Relaxed point defects in NbZr2Hf2C4N (P63/mmc)

Each is one defect in a periodic cell, named by the atoms that it adds and removes. Nearby atoms may have rearranged, and its site needn't be the most stable one. Unless it was free, the lattice is the bulk crystal's, which may come from another functional.

Cu in place of one Hf atom (C56CuHf27N14Nb14Zr28), relaxed in r2SCAN:
140
Lattice="-8.166 -2.8288 0 6.5328 -5.6576 0 0 0 26.5202" pbc="T T T"
Zr -1.635 -6.609 1.422
Zr 1.636 -6.599 1.417
Zr -6.539 -3.766 1.422
Zr -3.266 -3.772 1.421
Zr 0 -3.774 1.417
Zr 3.264 -3.77 1.417
Zr -1.625 -0.94 1.422
C 0.043 -7.518 2.612
C 4.857 -4.69 2.612
C 0 -1.935 2.612
C -4.908 -4.705 2.661
C -1.637 -4.727 2.661
C 1.633 -4.715 2.654
C -3.254 -1.884 2.661
Cu 0 0 3.458
Hf -3.244 -5.685 4.09
Hf -0.02 -5.684 4.084
Hf 3.299 -5.662 4.084
Hf -4.935 -2.834 4.09
Hf -1.621 -2.796 4.09
Hf 1.621 -2.798 4.084
C 1.62 -6.605 5.34
C -3.266 -3.772 5.342
C 0.003 -3.758 5.34
C 3.277 -3.781 5.34
C -1.631 -6.579 5.392
C -6.516 -3.785 5.392
C -1.653 -0.951 5.392
Nb -0.016 -7.549 6.622
Nb 1.633 -4.715 6.634
Nb 4.912 -4.725 6.622
Nb 0.003 -1.869 6.622
Nb -4.874 -4.73 6.658
Nb -1.632 -4.685 6.658
Nb -3.293 -1.9 6.658
C -1.632 -6.593 7.925
C 1.623 -6.602 7.927
C -6.527 -3.776 7.925
C -3.266 -3.772 7.944
C 0.004 -3.762 7.927
C 3.273 -3.78 7.927
C -1.64 -0.946 7.925
Hf -3.264 -5.662 9.194
Hf 0.001 -5.657 9.19
Hf 3.265 -5.657 9.19
Hf -4.904 -2.829 9.194
Hf -1.631 -2.825 9.194
Hf 1.633 -2.83 9.19
Hf 0 0 9.186
C -0.002 -7.543 10.615
C -4.9 -4.714 10.618
C -1.633 -4.716 10.618
C 1.633 -4.715 10.613
C 4.9 -4.716 10.615
C -3.265 -1.886 10.618
C 0.002 -1.885 10.615
Zr -1.633 -6.6 11.86
Zr 1.634 -6.6 11.86
Zr -6.533 -3.772 11.86
Zr -3.266 -3.772 11.861
Zr 0 -3.772 11.86
Zr 3.266 -3.772 11.86
Zr -1.634 -0.943 11.86
N -3.266 -5.658 13.272
N 0 -5.658 13.271
N 3.266 -5.657 13.271
N -4.9 -2.829 13.272
N -1.633 -2.828 13.272
N 1.633 -2.829 13.271
N 0 0 13.271
Zr 0 -7.543 14.657
Zr -4.9 -4.715 14.657
Zr -1.633 -4.715 14.657
Zr 1.633 -4.715 14.657
Zr 4.899 -4.714 14.657
Zr -3.266 -1.886 14.657
Zr 0 -1.886 14.657
C -1.633 -6.601 15.916
C 1.633 -6.6 15.916
C -6.533 -3.772 15.916
C -3.266 -3.772 15.916
C 0 -3.772 15.916
C 3.266 -3.772 15.916
C -1.633 -0.943 15.916
Hf -3.266 -5.657 17.336
Hf 0 -5.658 17.336
Hf 3.266 -5.658 17.336
Hf -4.9 -2.829 17.336
Hf -1.633 -2.829 17.336
Hf 1.633 -2.829 17.336
Hf 0 0 17.336
C 0 -7.544 18.598
C -4.9 -4.715 18.598
C -1.633 -4.715 18.598
C 1.633 -4.715 18.599
C 4.9 -4.715 18.598
C -3.266 -1.886 18.598
C 0 -1.886 18.598
Nb -1.633 -6.601 19.89
Nb 1.633 -6.601 19.89
Nb -6.533 -3.772 19.89
Nb -3.266 -3.772 19.891
Nb 0 -3.772 19.89
Nb 3.266 -3.772 19.89
Nb -1.633 -0.943 19.89
C 0 -7.543 21.185
C -4.899 -4.715 21.185
C -1.633 -4.714 21.185
C 1.633 -4.715 21.185
C 4.899 -4.715 21.185
C -3.267 -1.886 21.185
C 0 -1.886 21.185
Hf -3.266 -5.657 22.451
Hf 0 -5.658 22.451
Hf 3.266 -5.658 22.451
Hf -4.899 -2.829 22.451
Hf -1.634 -2.829 22.451
Hf 1.633 -2.829 22.451
Hf 0 0 22.451
C -1.633 -6.601 23.867
C 1.633 -6.601 23.866
C -6.533 -3.772 23.867
C -3.266 -3.772 23.866
C -0.001 -3.771 23.866
C 3.267 -3.771 23.866
C -1.633 -0.942 23.867
Zr 0.001 -7.542 25.134
Zr -4.9 -4.714 25.137
Zr -1.633 -4.716 25.137
Zr 1.633 -4.715 25.135
Zr 4.898 -4.714 25.134
Zr -3.265 -1.885 25.137
Zr 0 -1.888 25.134
N -3.27 -5.65 26.505
N 0.002 -5.659 26.495
N 3.267 -5.655 26.495
N -4.892 -2.829 26.505
N -1.638 -2.835 26.505
N 1.631 -2.83 26.495
N 0 0 26.507

Cu in place of one Zr atom (C56CuHf28N14Nb14Zr27), relaxed in r2SCAN:
140
Lattice="-8.166 -2.8288 0 6.5328 -5.6576 0 0 0 26.5202" pbc="T T T"
Zr 1.586 -6.611 1.393
Zr -3.234 -3.808 1.393
Zr -0.017 -3.818 1.383
Zr 3.316 -3.763 1.383
Zr -6.565 -3.733 1.383
Zr -1.618 -0.897 1.393
Cu -1.633 -6.6 1.992
C -4.895 -4.723 2.65
C 1.623 -4.715 2.65
C -3.266 -1.886 2.642
C 0.005 -1.877 2.65
C 0.047 -7.571 2.688
C -1.632 -4.66 2.688
C 4.852 -4.741 2.688
Hf -3.266 -5.658 4.059
Hf -0.001 -5.657 4.059
Hf 3.272 -5.656 4.061
Hf -8.165 -2.828 4.059
Hf -4.904 -2.824 4.061
Hf -1.635 -2.834 4.061
Hf 1.633 -2.829 4.062
C -1.633 -6.6 5.332
C 1.639 -6.596 5.346
C -6.533 -3.777 5.345
C -3.273 -3.769 5.346
C 0.005 -3.769 5.345
C 3.262 -3.769 5.345
C -1.632 -0.95 5.346
Nb 0 -7.545 6.642
Nb -4.899 -4.714 6.645
Nb -1.632 -4.714 6.642
Nb 1.633 -4.716 6.645
Nb 4.898 -4.714 6.642
Nb -3.266 -1.886 6.649
Nb -0.001 -1.886 6.645
C -1.633 -6.6 7.921
C 1.633 -6.601 7.929
C -6.533 -3.772 7.928
C -3.266 -3.772 7.929
C 0.001 -3.772 7.928
C 3.266 -3.771 7.928
C -1.633 -0.943 7.929
Hf -3.266 -5.657 9.188
Hf 0 -5.658 9.188
Hf 3.266 -5.658 9.189
Hf -4.899 -2.829 9.189
Hf -1.633 -2.828 9.189
Hf 1.633 -2.829 9.188
Hf 0 0 9.188
C 0 -7.543 10.612
C -4.899 -4.715 10.612
C -1.633 -4.715 10.612
C 1.633 -4.715 10.612
C 4.9 -4.715 10.612
C -3.266 -1.886 10.613
C 0 -1.886 10.612
Zr -1.633 -6.6 11.858
Zr 1.633 -6.6 11.859
Zr -6.533 -3.772 11.858
Zr -3.267 -3.772 11.859
Zr 0 -3.772 11.858
Zr 3.266 -3.772 11.858
Zr -1.633 -0.943 11.859
N -3.266 -5.658 13.26
N 0 -5.658 13.26
N 3.266 -5.658 13.261
N -4.899 -2.829 13.261
N -1.633 -2.829 13.261
N 1.633 -2.829 13.261
N 0 0 13.26
Zr 0 -7.543 14.655
Zr -4.9 -4.715 14.655
Zr -1.633 -4.715 14.655
Zr 1.633 -4.715 14.655
Zr 4.9 -4.715 14.655
Zr -3.266 -1.886 14.655
Zr 0 -1.886 14.655
C -1.633 -6.6 15.906
C 1.633 -6.6 15.906
C -6.533 -3.772 15.906
C -3.266 -3.772 15.906
C 0 -3.772 15.906
C 3.266 -3.772 15.906
C -1.633 -0.943 15.906
Hf -3.266 -5.657 17.329
Hf 0 -5.658 17.329
Hf 3.266 -5.658 17.328
Hf -4.899 -2.829 17.328
Hf -1.633 -2.829 17.328
Hf 1.633 -2.829 17.328
Hf 0 0 17.329
C 0 -7.543 18.59
C -4.899 -4.715 18.589
C -1.633 -4.715 18.59
C 1.633 -4.715 18.589
C 4.9 -4.715 18.59
C -3.266 -1.886 18.587
C 0 -1.886 18.589
Nb -1.633 -6.6 19.877
Nb 1.634 -6.601 19.875
Nb -6.533 -3.772 19.875
Nb -3.266 -3.771 19.875
Nb 0 -3.772 19.875
Nb 3.266 -3.772 19.875
Nb -1.634 -0.943 19.875
C -0.001 -7.544 21.174
C -4.898 -4.713 21.171
C -1.632 -4.716 21.174
C 1.633 -4.717 21.171
C 4.9 -4.713 21.174
C -3.266 -1.886 21.17
C -0.002 -1.885 21.171
Hf -3.265 -5.655 22.449
Hf 0.002 -5.66 22.449
Hf 3.271 -5.656 22.449
Hf 6.53 -5.658 22.449
Hf -4.903 -2.825 22.449
Hf -1.635 -2.833 22.449
Hf 1.633 -2.829 22.439
C -6.546 -3.762 23.839
C -0.001 -3.788 23.839
C 3.281 -3.765 23.839
C -1.633 -6.6 23.866
C 1.638 -6.605 23.85
C -3.265 -3.765 23.85
C -1.64 -0.945 23.85
Zr -4.906 -4.715 25.119
Zr 1.636 -4.709 25.119
Zr -3.266 -1.886 25.124
Zr 0.004 -1.891 25.119
Zr -0.022 -7.532 25.169
Zr -1.632 -4.74 25.169
Zr 4.921 -4.701 25.169
N -3.371 -5.601 26.413
N 0.101 -5.595 26.413
N 0.003 -0.119 26.413
N 3.304 -5.649 26.509
N -1.645 -2.865 26.509
N -4.925 -2.8 26.509
N 1.633 -2.829 26.49

Cu in place of one Nb atom (C56CuHf28N14Nb13Zr28), relaxed in r2SCAN:
140
Lattice="-8.166 -2.8288 0 6.5328 -5.6576 0 0 0 26.5202" pbc="T T T"
N -3.267 -5.661 0.002
N -0.008 -5.661 0.005
N 3.26 -5.657 0.008
N 6.53 -5.657 0.003
N -4.905 -2.836 0.007
N -1.633 -2.828 0.007
N 1.63 -2.831 0.006
Zr -1.635 -6.6 1.389
Zr 1.631 -6.601 1.389
Zr -6.532 -3.772 1.387
Zr -3.268 -3.773 1.388
Zr -0.002 -3.771 1.386
Zr 3.265 -3.774 1.388
Zr -1.633 -0.944 1.391
C -0.003 -7.544 2.653
C -4.902 -4.716 2.654
C -1.636 -4.717 2.653
C 1.63 -4.716 2.654
C 4.897 -4.716 2.653
C -3.269 -1.887 2.653
C -0.003 -1.887 2.654
Hf -3.27 -5.659 4.071
Hf -0.003 -5.659 4.07
Hf 3.263 -5.659 4.07
Hf -4.903 -2.831 4.071
Hf -1.636 -2.83 4.071
Hf 1.63 -2.831 4.07
Hf -0.003 -0.002 4.071
C -1.637 -6.603 5.336
C 1.63 -6.603 5.336
C -6.536 -3.774 5.336
C -3.27 -3.774 5.336
C -0.004 -3.773 5.336
C 3.263 -3.774 5.336
C -1.637 -0.945 5.336
Nb -0.004 -7.546 6.631
Nb -4.904 -4.717 6.631
Nb -1.637 -4.717 6.631
Nb 1.629 -4.717 6.631
Nb 4.896 -4.717 6.631
Nb -3.27 -1.888 6.631
Nb -0.004 -1.888 6.631
C -1.637 -6.602 7.925
C 1.63 -6.603 7.926
C -6.536 -3.774 7.925
C -3.27 -3.773 7.926
C -0.004 -3.773 7.925
C 3.263 -3.774 7.925
C -1.637 -0.945 7.925
Hf -3.27 -5.659 9.191
Hf -0.003 -5.659 9.191
Hf 3.263 -5.659 9.191
Hf -4.903 -2.831 9.191
Hf -1.636 -2.83 9.191
Hf 1.63 -2.831 9.191
Hf -0.003 -0.002 9.191
C -0.003 -7.544 10.608
C -4.902 -4.716 10.608
C -1.636 -4.717 10.608
C 1.63 -4.716 10.607
C 4.897 -4.716 10.608
C -3.269 -1.887 10.608
C -0.003 -1.887 10.608
Zr -1.635 -6.6 11.872
Zr 1.631 -6.601 11.872
Zr -6.532 -3.772 11.874
Zr -3.268 -3.773 11.874
Zr -0.002 -3.771 11.875
Zr 3.265 -3.774 11.874
Zr -1.633 -0.944 11.871
N -3.267 -5.661 13.259
N -0.008 -5.661 13.256
N 3.26 -5.657 13.254
N 6.53 -5.657 13.259
N -4.905 -2.836 13.254
N -1.633 -2.828 13.254
N 1.63 -2.831 13.255
Zr -3.269 -1.889 14.643
Zr -0.007 -7.549 14.665
Zr -4.9 -4.718 14.659
Zr -1.637 -4.718 14.668
Zr 1.629 -4.717 14.656
Zr 4.896 -4.715 14.666
Zr -0.006 -1.883 14.66
C -1.635 -6.601 15.948
C 1.629 -6.605 15.91
C -6.527 -3.77 15.923
C -3.263 -3.772 15.924
C -0.004 -3.765 15.917
C 3.26 -3.777 15.919
C -1.636 -0.947 15.92
Hf -0.011 -5.66 17.346
Hf 3.235 -5.675 17.307
Hf -4.884 -2.844 17.312
Hf -1.63 -2.81 17.315
Hf 1.636 -2.825 17.32
Hf -1.653 -8.468 17.356
Hf -3.262 -5.687 17.355
C 0.035 -7.544 18.619
C -4.883 -4.72 18.605
C -1.616 -4.683 18.62
C 1.632 -4.714 18.599
C 4.845 -4.746 18.586
C -3.264 -1.89 18.573
C 0.006 -1.864 18.603
Nb 1.682 -6.611 19.891
Cu -1.14 -6.315 19.891
Nb -6.503 -3.779 19.891
Nb 3.268 -3.797 19.89
Nb -3.262 -3.747 19.891
Nb 0.018 -3.721 19.891
Nb -1.651 -0.93 19.891
C 0.035 -7.544 21.163
C -4.883 -4.72 21.176
C -1.615 -4.683 21.162
C 1.632 -4.714 21.183
C 4.845 -4.746 21.195
C -3.264 -1.89 21.209
C 0.006 -1.864 21.178
Hf -1.653 -8.468 22.426
Hf -3.262 -5.687 22.426
Hf -0.01 -5.66 22.436
Hf 3.235 -5.675 22.474
Hf -4.884 -2.844 22.47
Hf -1.63 -2.81 22.467
Hf 1.636 -2.825 22.462
C -1.635 -6.601 23.834
C 1.63 -6.605 23.872
C -6.527 -3.77 23.859
C -3.263 -3.772 23.858
C -0.003 -3.765 23.864
C 3.26 -3.777 23.863
C -1.636 -0.947 23.861
Zr -0.006 -7.549 25.116
Zr -4.9 -4.718 25.123
Zr -1.637 -4.718 25.114
Zr 1.629 -4.717 25.126
Zr 4.896 -4.715 25.115
Zr -3.269 -1.889 25.138
Zr -0.006 -1.883 25.121

Cu in place of one C atom (C55CuHf28N14Nb14Zr28), relaxed in r2SCAN:
140
Lattice="-8.166 -2.8288 0 6.5328 -5.6576 0 0 0 26.5202" pbc="T T T"
Zr -1.633 -6.6 1.394
Zr 1.63 -6.612 1.366
Zr -6.516 -3.773 1.358
Zr -3.255 -3.769 1.366
Zr -0.007 -3.756 1.358
Zr 3.256 -3.785 1.358
Zr -1.642 -0.935 1.366
C 0.001 -7.539 2.65
C -4.9 -4.713 2.645
C -1.637 -4.716 2.65
C 1.635 -4.715 2.645
C 4.903 -4.717 2.65
C -3.266 -1.886 2.634
C -0.001 -1.887 2.645
Hf 3.279 -5.658 4.048
Hf -3.344 -5.614 3.979
Hf 0.076 -5.612 3.979
Hf -4.905 -2.818 4.048
Hf -1.64 -2.839 4.048
Hf 1.633 -2.829 4.048
Hf 0.001 -0.089 3.979
C 1.651 -6.61 5.333
C -6.505 -3.788 5.338
C -3.266 -3.752 5.333
C 3.239 -3.787 5.338
C 0 -3.74 5.338
C -1.65 -0.953 5.333
Cu -1.633 -6.6 5.578
Nb -4.88 -4.744 6.635
Nb 1.599 -4.717 6.635
Nb -3.266 -1.886 6.643
Nb 0.015 -1.855 6.635
Nb 0.184 -7.644 6.704
Nb 4.721 -4.824 6.704
Nb -1.638 -4.505 6.704
C -1.633 -6.6 7.732
C 1.643 -6.61 7.972
C -6.506 -3.792 7.962
C -3.263 -3.758 7.972
C 3.235 -3.784 7.962
C 0.005 -3.738 7.962
C -1.646 -0.947 7.972
Hf -1.631 -8.472 9.201
Hf -3.255 -5.667 9.201
Hf -0.014 -5.662 9.201
Hf 3.243 -5.665 9.236
Hf -4.882 -2.845 9.236
Hf -1.628 -2.805 9.236
Hf 1.633 -2.829 9.225
C -0.003 -7.542 10.619
C -4.897 -4.72 10.621
C -1.633 -4.718 10.619
C 1.627 -4.714 10.621
C 4.902 -4.713 10.619
C -3.266 -1.886 10.639
C 0.003 -1.881 10.621
Zr -1.633 -6.6 11.862
Zr 1.626 -6.602 11.881
Zr -6.529 -3.771 11.876
Zr -3.262 -3.778 11.881
Zr -0.002 -3.768 11.876
Zr 3.265 -3.775 11.876
Zr -1.631 -0.936 11.881
N -3.265 -5.658 13.275
N -0.001 -5.659 13.275
N 3.266 -5.657 13.28
N 6.532 -5.656 13.275
N -4.9 -2.829 13.28
N -1.632 -2.829 13.28
N 1.633 -2.829 13.276
Zr 0 -7.544 14.66
Zr -4.9 -4.713 14.661
Zr -1.633 -4.715 14.66
Zr 1.635 -4.715 14.661
Zr 4.9 -4.714 14.66
Zr -3.266 -1.886 14.658
Zr -0.001 -1.887 14.661
C -1.633 -6.6 15.917
C 1.633 -6.6 15.918
C -6.533 -3.772 15.917
C -3.266 -3.772 15.918
C 0 -3.772 15.917
C 3.266 -3.772 15.917
C -1.633 -0.943 15.918
Hf -3.267 -5.657 17.333
Hf 0 -5.658 17.333
Hf 3.267 -5.658 17.333
Hf -4.9 -2.828 17.333
Hf -1.633 -2.829 17.333
Hf 1.633 -2.829 17.334
Hf 0 0 17.333
C 0 -7.543 18.594
C -4.899 -4.715 18.594
C -1.633 -4.715 18.594
C 1.633 -4.715 18.594
C 4.9 -4.714 18.594
C -3.266 -1.886 18.595
C 0 -1.886 18.594
Nb -1.633 -6.6 19.881
Nb 1.633 -6.6 19.882
Nb -6.533 -3.772 19.883
Nb -3.266 -3.772 19.882
Nb 0 -3.772 19.883
Nb 3.267 -3.771 19.883
Nb -1.633 -0.943 19.882
C 0 -7.544 21.176
C -4.9 -4.715 21.177
C -1.633 -4.715 21.176
C 1.633 -4.714 21.177
C 4.899 -4.714 21.176
C -3.266 -1.886 21.178
C 0 -1.886 21.177
Hf -3.267 -5.656 22.439
Hf 0.002 -5.658 22.439
Hf 3.267 -5.659 22.441
Hf -4.899 -2.828 22.441
Hf -1.634 -2.828 22.441
Hf 1.633 -2.829 22.439
Hf -0.001 -0.001 22.439
C 1.632 -6.601 23.849
C -3.265 -3.773 23.849
C -1.633 -0.941 23.849
C -1.633 -6.6 23.853
C -6.532 -3.771 23.852
C -0.001 -3.772 23.852
C 3.267 -3.772 23.852
Zr 0.001 -7.541 25.114
Zr -4.902 -4.714 25.121
Zr -1.635 -4.715 25.114
Zr 1.635 -4.713 25.121
Zr 4.901 -4.716 25.114
Zr -3.266 -1.886 25.129
Zr 0.001 -1.888 25.121
N -3.262 -5.652 26.494
N 0.003 -5.664 26.494
N 3.271 -5.654 26.489
N 6.526 -5.657 26.494
N -4.904 -2.827 26.489
N -1.633 -2.834 26.489
N 1.633 -2.829 26.487

Cu in place of one N atom (C56CuHf28N13Nb14Zr28), relaxed in r2SCAN:
140
Lattice="-8.166 -2.8288 0 6.5328 -5.6576 0 0 0 26.5202" pbc="T T T"
N 3.226 -5.667 0.004
N 0.013 -5.618 0.004
N 1.661 -2.86 0.004
Cu 0 0 0
Zr 1.604 -6.603 1.387
Zr -3.266 -3.772 1.359
Zr 3.283 -3.796 1.387
Zr 0.012 -3.745 1.387
Zr -1.624 -6.493 1.468
Zr -6.445 -3.833 1.468
Zr -1.73 -0.989 1.468
C 0.001 -7.542 2.688
C -4.886 -4.728 2.695
C -1.628 -4.696 2.695
C 1.633 -4.715 2.676
C 4.898 -4.714 2.688
C -3.285 -1.891 2.695
C 0.001 -1.888 2.688
Hf -3.266 -5.658 4.096
Hf 0.009 -5.652 4.097
Hf 3.257 -5.653 4.097
Hf -4.9 -2.829 4.096
Hf -1.633 -2.829 4.096
Hf 1.634 -2.839 4.097
Hf 0 0 4.078
C -1.635 -6.599 5.36
C 1.632 -6.6 5.361
C -6.531 -3.771 5.36
C -3.266 -3.772 5.361
C 0.001 -3.77 5.361
C 3.267 -3.773 5.361
C -1.634 -0.945 5.36
Nb -0.003 -7.547 6.655
Nb -4.9 -4.714 6.656
Nb -1.634 -4.715 6.656
Nb 1.633 -4.715 6.654
Nb 4.904 -4.716 6.655
Nb -3.266 -1.886 6.656
Nb -0.001 -1.881 6.655
C -1.632 -6.601 7.941
C 1.632 -6.602 7.939
C -6.534 -3.772 7.941
C -3.266 -3.772 7.941
C -0.001 -3.77 7.939
C 3.268 -3.772 7.939
C -1.633 -0.942 7.941
Hf -3.266 -5.658 9.201
Hf 0 -5.658 9.201
Hf 3.267 -5.658 9.201
Hf -4.9 -2.829 9.201
Hf -1.633 -2.828 9.201
Hf 1.633 -2.829 9.201
Hf 0 0 9.201
C 0 -7.543 10.616
C -4.9 -4.715 10.616
C -1.633 -4.715 10.616
C 1.633 -4.715 10.615
C 4.9 -4.715 10.616
C -3.266 -1.886 10.616
C 0 -1.886 10.616
Zr -1.633 -6.6 11.869
Zr 1.633 -6.6 11.869
Zr -6.533 -3.772 11.869
Zr -3.266 -3.772 11.869
Zr 0 -3.771 11.869
Zr 3.266 -3.772 11.869
Zr -1.633 -0.943 11.869
N -3.266 -5.657 13.26
N 0 -5.658 13.26
N 3.266 -5.657 13.26
N -4.9 -2.829 13.26
N -1.634 -2.829 13.26
N 1.633 -2.829 13.26
N 0 0 13.26
Zr 0 -7.543 14.651
Zr -4.9 -4.714 14.651
Zr -1.633 -4.715 14.651
Zr 1.633 -4.715 14.651
Zr 4.899 -4.715 14.651
Zr -3.266 -1.886 14.651
Zr 0 -1.886 14.651
C -1.633 -6.6 15.904
C 1.633 -6.601 15.905
C -6.533 -3.772 15.904
C -3.266 -3.772 15.905
C 0 -3.772 15.905
C 3.267 -3.772 15.905
C -1.633 -0.943 15.904
Hf -3.266 -5.658 17.32
Hf 0 -5.658 17.319
Hf 3.267 -5.658 17.319
Hf -4.9 -2.829 17.32
Hf -1.633 -2.829 17.32
Hf 1.633 -2.829 17.319
Hf 0 0 17.319
C 0 -7.544 18.579
C -4.902 -4.715 18.581
C -1.632 -4.716 18.581
C 1.633 -4.715 18.58
C 4.901 -4.714 18.579
C -3.265 -1.884 18.581
C -0.001 -1.885 18.579
Nb -1.632 -6.605 19.865
Nb 1.633 -6.6 19.865
Nb -6.537 -3.771 19.865
Nb -3.266 -3.772 19.866
Nb 0 -3.771 19.865
Nb 3.267 -3.772 19.865
Nb -1.63 -0.94 19.865
C 0 -7.541 21.16
C -4.9 -4.713 21.159
C -1.634 -4.716 21.159
C 1.633 -4.715 21.16
C 4.897 -4.715 21.16
C -3.265 -1.886 21.159
C 0.002 -1.887 21.16
Hf 0 -5.658 22.425
Hf 3.267 -5.658 22.425
Hf -3.267 -5.647 22.423
Hf -4.89 -2.833 22.423
Hf -1.642 -2.835 22.423
Hf 1.633 -2.828 22.425
Hf 0 0 22.442
C -1.634 -6.599 23.832
C 1.652 -6.596 23.825
C -6.531 -3.772 23.832
C -3.266 -3.772 23.844
C -0.005 -3.79 23.825
C 3.253 -3.758 23.825
C -1.635 -0.944 23.832
Zr 0.097 -7.498 25.052
Zr -4.916 -4.691 25.133
Zr -1.646 -4.741 25.133
Zr 4.811 -4.653 25.052
Zr -0.009 -1.993 25.052
Zr -3.237 -1.883 25.133
Zr 1.633 -4.715 25.161
N -3.295 -5.627 26.516
N -1.646 -2.869 26.516
N -4.859 -2.82 26.516
